Relaxed crystal structures

YCr2Se4 (I41/amd), relaxed in r2SCAN:
{"group": "I4_1/amd", "origin": 2, "cell": {"a": 8.637, "c": 8.35}, "sites": [["Y", "4a", 0, 0.75, 0.125], ["Cr", "8d", 0, 0, 0.5], ["Se", "16h", 0, 0.0643, 0.2049]]}
